Relaxed surfaces of ScTaN2 (P4/mmm)

Miller indices refer to the conventional cell with roughly a = 3.1 Å, c = 4.4 Å. A slab's termination, or an adsorbate's site, needn't be the most stable one. Unless it was free, the lattice is the bulk crystal's, which may come from another functional.

A (110) slab (8 N, 4 Sc and 4 Ta atoms), relaxed in r2SCAN:
16
Lattice="4.391 0 0 0 4.4281 0 0 0 21.5421" pbc="T T F"
N 0 0 7.422
Sc 0 2.214 7.421
N 2.195 2.214 7.371
Ta 2.195 0 7.625
N 0 2.214 9.617
Ta 2.195 2.214 9.585
Sc 0 0 9.668
N 2.195 0 9.712
N 2.195 2.214 11.83
N 0 0 11.925
Sc 0 2.214 11.874
Ta 2.195 0 11.957
Ta 2.195 2.214 13.917
Sc 0 0 14.121
N 0 2.214 14.121
N 2.195 0 14.171

A (110) slab with O added as an adsorbate (16 N, 1 O, 8 Sc and 8 Ta atoms), relaxed in r2SCAN with the first 16 atoms held:
33
Lattice="4.391 4.4281 0 -4.391 4.4281 0 0 0 21.5421" pbc="T T F"
N -2.195 2.214 6.121
N 2.195 2.214 6.121
N 0 0 6.172
Sc 0 2.214 6.171
N 0 4.428 6.172
Sc 0 6.642 6.171
Ta -2.195 4.428 6.375
Ta 2.195 4.428 6.375
Ta -2.195 2.214 8.335
Ta 2.195 2.214 8.335
Sc 0 0 8.418
N 0 2.214 8.367
Sc 0 4.428 8.418
N 0 6.642 8.367
N -2.195 4.428 8.462
N 2.195 4.428 8.462
N -2.195 2.214 10.552
Sc 0.038 2.214 10.636
N 2.196 2.215 10.591
Sc -0.038 6.643 10.636
N 0 0 10.7
Ta -2.195 4.362 10.724
N 0 4.429 10.7
Ta 2.196 4.494 10.722
Ta -2.195 2.217 12.66
N 2.196 4.369 12.826
N -2.195 4.49 12.829
Sc 0 0.001 12.906
N -0.047 2.215 12.895
Sc 0 4.429 12.906
N 0.047 6.643 12.895
Ta 2.196 2.215 13.231
O 2.195 2.217 14.964

A (110) slab (16 N, 8 Sc and 8 Ta atoms), relaxed in r2SCAN with the first 16 atoms held:
32
Lattice="4.391 4.4281 0 -4.391 4.4281 0 0 0 21.5421" pbc="T T F"
N -2.195 2.214 6.121
N 2.195 2.214 6.121
N 0 0 6.172
Sc 0 2.214 6.171
N 0 4.428 6.172
Sc 0 6.642 6.171
Ta -2.195 4.428 6.375
Ta 2.195 4.428 6.375
Ta -2.195 2.214 8.335
Ta 2.195 2.214 8.335
Sc 0 0 8.418
N 0 2.214 8.367
Sc 0 4.428 8.418
N 0 6.642 8.367
N -2.195 4.428 8.462
N 2.195 4.428 8.462
Sc 0 2.214 10.635
N 2.196 2.228 10.591
Sc 0 6.642 10.635
N 2.196 6.629 10.59
N 0.017 4.428 10.672
Ta 2.196 4.429 10.671
N 4.374 4.428 10.672
Ta -2.195 4.428 10.762
Ta -2.195 2.312 12.682
Ta -2.195 6.543 12.682
N 2.196 4.428 12.831
N 0 2.214 12.873
Sc 0.022 4.427 12.876
Sc 4.369 4.428 12.876
N 0 6.642 12.873
N -2.195 4.427 13.032
